Relaxed structures: Fm-3m Pt(110) on R-3m PtTe(0001)

5 cells of Pt(110) on 4 of PtTe(0001), with [001] along [1-210]; the film is strained by +0.6% and −1.4% in the plane and +0.8% along its normal. The learned potential PET-MAD placed the film on the substrate, for up to three pairs of terminations. DFT then relaxed up to 6 Å on each side of the interface, with the rest of the substrate held and the rest of the film rigid, and the same atoms of each slab alone.

The interface (Pt61Te16), relaxed in r2SCAN+rVV10:
77
Lattice="3.96 0 0 0 13.7178 0 0 0 38.4" pbc="T T F"
Te 1.974 3.427 7.273
Te 3.954 6.856 7.273
Te 1.974 10.286 7.273
Te 3.954 13.715 7.273
Pt 3.955 2.284 8.508
Pt 1.975 5.713 8.508
Pt 3.955 9.143 8.508
Pt 1.975 12.572 8.508
Pt 1.976 1.142 9.995
Pt 3.956 4.571 9.995
Pt 1.976 8.001 9.995
Pt 3.956 11.43 9.995
Te 3.956 0 11.248
Te 1.976 3.43 11.248
Te 3.956 6.859 11.248
Te 1.976 10.289 11.248
Te 3.956 2.229 14.014
Te 1.976 5.737 13.961
Te 3.956 9.187 13.983
Te 1.976 12.528 14.054
Pt 3.956 4.556 15.174
Pt 1.976 8.067 15.194
Pt 1.976 1.124 15.267
Pt 3.956 11.411 15.328
Pt 3.956 6.886 16.589
Pt 1.976 3.422 16.687
Pt 3.956 0.002 16.76
Pt 1.976 10.255 16.807
Te 1.976 5.742 17.737
Te 1.976 12.604 17.988
Te 3.956 2.31 18.116
Te 3.956 8.95 18.172
Pt 1.975 2.918 19.881
Pt 1.975 8.493 19.973
Pt 1.975 0.208 20.199
Pt 1.975 5.713 20.215
Pt 1.975 11.198 20.163
Pt 3.955 1.6 21.431
Pt 3.955 4.3 21.377
Pt 3.955 7.111 21.41
Pt 3.955 9.828 21.472
Pt 3.955 12.566 21.513
Pt 1.975 2.979 22.808
Pt 1.975 8.435 22.849
Pt 1.975 0.238 22.901
Pt 1.975 5.703 22.858
Pt 1.975 11.19 22.898
Pt 3.955 1.607 24.249
Pt 3.955 4.334 24.24
Pt 3.955 7.076 24.251
Pt 3.955 9.813 24.26
Pt 3.955 12.57 24.288
Pt 1.974 0.22 25.658
Pt 1.974 2.963 25.658
Pt 1.974 5.707 25.658
Pt 1.974 8.45 25.658
Pt 1.974 11.194 25.658
Pt 3.955 1.59 27.03
Pt 3.955 4.334 27.03
Pt 3.955 7.077 27.03
Pt 3.955 9.821 27.03
Pt 3.955 12.565 27.03
Pt 1.975 0.218 28.422
Pt 1.975 2.961 28.422
Pt 1.975 5.705 28.422
Pt 1.975 8.448 28.422
Pt 1.975 11.192 28.422
Pt 3.959 1.587 29.926
Pt 3.959 4.33 29.926
Pt 3.959 7.074 29.926
Pt 3.959 9.817 29.926
Pt 3.959 12.561 29.926
Pt 1.981 0.213 31.11
Pt 1.981 2.957 31.11
Pt 1.981 5.7 31.11
Pt 1.981 8.444 31.11
Pt 1.981 11.188 31.11

The strained slab of Fm-3m Pt(110) alone (Pt45), relaxed in r2SCAN+rVV10:
45
Lattice="3.96 0 0 0 13.7178 0 0 0 24" pbc="T T F"
Pt 1.978 0.216 6.578
Pt 1.978 2.959 6.578
Pt 1.978 5.703 6.578
Pt 1.978 8.446 6.578
Pt 1.978 11.19 6.578
Pt 3.957 1.588 7.754
Pt 3.957 4.332 7.754
Pt 3.957 7.075 7.754
Pt 3.957 9.819 7.754
Pt 3.957 12.562 7.754
Pt 1.975 0.217 9.254
Pt 1.975 2.96 9.254
Pt 1.975 5.704 9.254
Pt 1.975 8.448 9.254
Pt 1.975 11.191 9.254
Pt 3.955 1.589 10.61
Pt 3.955 4.333 10.61
Pt 3.955 7.077 10.61
Pt 3.955 9.82 10.61
Pt 3.955 12.564 10.61
Pt 1.975 0.218 12.009
Pt 1.975 2.962 12.009
Pt 1.975 5.705 12.009
Pt 1.975 8.449 12.009
Pt 1.975 11.193 12.009
Pt 3.955 1.589 13.381
Pt 3.955 4.333 13.381
Pt 3.955 7.076 13.381
Pt 3.955 9.82 13.381
Pt 3.955 12.563 13.381
Pt 1.976 0.217 14.773
Pt 1.976 2.96 14.773
Pt 1.976 5.704 14.773
Pt 1.976 8.447 14.773
Pt 1.976 11.191 14.773
Pt 3.959 1.585 16.277
Pt 3.959 4.329 16.277
Pt 3.959 7.073 16.277
Pt 3.959 9.816 16.277
Pt 3.959 12.56 16.277
Pt 1.981 0.212 17.461
Pt 1.981 2.956 17.461
Pt 1.981 5.699 17.461
Pt 1.981 8.443 17.461
Pt 1.981 11.187 17.461
